Relaxed crystal structures

Zr2S3Cl (P3m1), relaxed in rev-vdW-DF2:
{"group": "P3m1", "cell": {"a": 3.602, "c": 11.855}, "sites": [["Zr", "1a", 0, 0, 0], ["S", "1b", "1/3", "2/3", 0.1251], ["S", "1c", "2/3", "1/3", 0.8734], ["Zr", "1a", 0, 0, 0.4891], ["S", "1c", "2/3", "1/3", 0.3668], ["Cl", "1b", "1/3", "2/3", 0.6287]]}

Zr2Te3I (P3m1), relaxed in rev-vdW-DF2:
{"group": "P3m1", "cell": {"a": 3.922, "c": 13.639}, "sites": [["Zr", "1a", 0, 0, 0], ["Te", "1b", "1/3", "2/3", 0.1328], ["Te", "1c", "2/3", "1/3", 0.8669], ["Zr", "1a", 0, 0, 0.4877], ["Te", "1c", "2/3", "1/3", 0.3573], ["I", "1b", "1/3", "2/3", 0.6297]]}

Zr2Te3I (P3m1), relaxed in rev-vdW-DF2:
{"group": "P3m1", "cell": {"a": 3.888, "c": 14.109}, "sites": [["Zr", "1a", 0, 0, 0], ["Te", "1b", "1/3", "2/3", 0.1303], ["Te", "1c", "2/3", "1/3", 0.87], ["Zr", "1c", "2/3", "1/3", 0.4886], ["Te", "1a", 0, 0, 0.3611], ["I", "1a", 0, 0, 0.6293]]}

Zr2ONI2 (Pmm2), relaxed in rev-vdW-DF2:
{"group": "Pmm2", "cell": {"a": 4.294, "b": 3.748, "c": 9.038}, "sites": [["Zr", "1a", 0, 0, 0.0962], ["Zr", "1d", 0.5, 0.5, 0.9419], ["N", "1c", 0.5, 0, 0.0547], ["O", "1b", 0, 0.5, 0.9623], ["I", "1b", 0, 0.5, 0.3467], ["I", "1c", 0.5, 0, 0.6841]]}

ZrI (P4/nmm), relaxed in rev-vdW-DF2:
{"group": "P4/nmm", "origin": 2, "cell": {"a": 3.729, "c": 7.833}, "sites": [["Zr", "2c", 0.25, 0.25, 0.1033], ["I", "2c", 0.25, 0.25, 0.6931]]}

ZrI (P-3m1), relaxed in rev-vdW-DF2:
{"group": "P-3m1", "cell": {"a": 3.606, "c": 10.176}, "sites": [["Zr", "2d", "1/3", "2/3", 0.1179], ["I", "2d", "1/3", "2/3", 0.6758]]}

Zr2ONCl2 (R3m), relaxed in rev-vdW-DF2:
{"group": "R3m", "cell": {"a": 3.651, "c": 27.151}, "sites": [["Zr", "3a", 0, 0, 0.1185], ["Zr", "3a", 0, 0, 0.8784], ["N", "3a", 0, 0, 0.1968], ["O", "3a", 0, 0, 0.7973], ["Cl", "3a", 0, 0, 0.3874], ["Cl", "3a", 0, 0, 0.6112]]}

Zr2Te3Br (P3m1), relaxed in rev-vdW-DF2:
{"group": "P3m1", "cell": {"a": 3.858, "c": 13.496}, "sites": [["Zr", "1a", 0, 0, 0], ["Te", "1b", "1/3", "2/3", 0.1366], ["Te", "1c", "2/3", "1/3", 0.863], ["Zr", "1a", 0, 0, 0.4993], ["Te", "1c", "2/3", "1/3", 0.3652], ["Br", "1b", "1/3", "2/3", 0.6272]]}

Zr2Te3Br (R3m), relaxed in rev-vdW-DF2:
{"group": "R3m", "cell": {"a": 3.834, "c": 41.108}, "sites": [["Zr", "3a", 0, 0, 0], ["Te", "3a", 0, 0, 0.3783], ["Te", "3a", 0, 0, 0.6213], ["Zr", "3a", 0, 0, 0.1648], ["Te", "3a", 0, 0, 0.787], ["Br", "3a", 0, 0, 0.8749]]}

Zr2ONCl2 (R3m), relaxed in r2SCAN+rVV10:
{"group": "R3m", "cell": {"a": 3.645, "c": 27.112}, "sites": [["Zr", "3a", 0, 0, 0.1185], ["Zr", "3a", 0, 0, 0.8786], ["N", "3a", 0, 0, 0.1968], ["O", "3a", 0, 0, 0.7975], ["Cl", "3a", 0, 0, 0.3874], ["Cl", "3a", 0, 0, 0.6114]]}
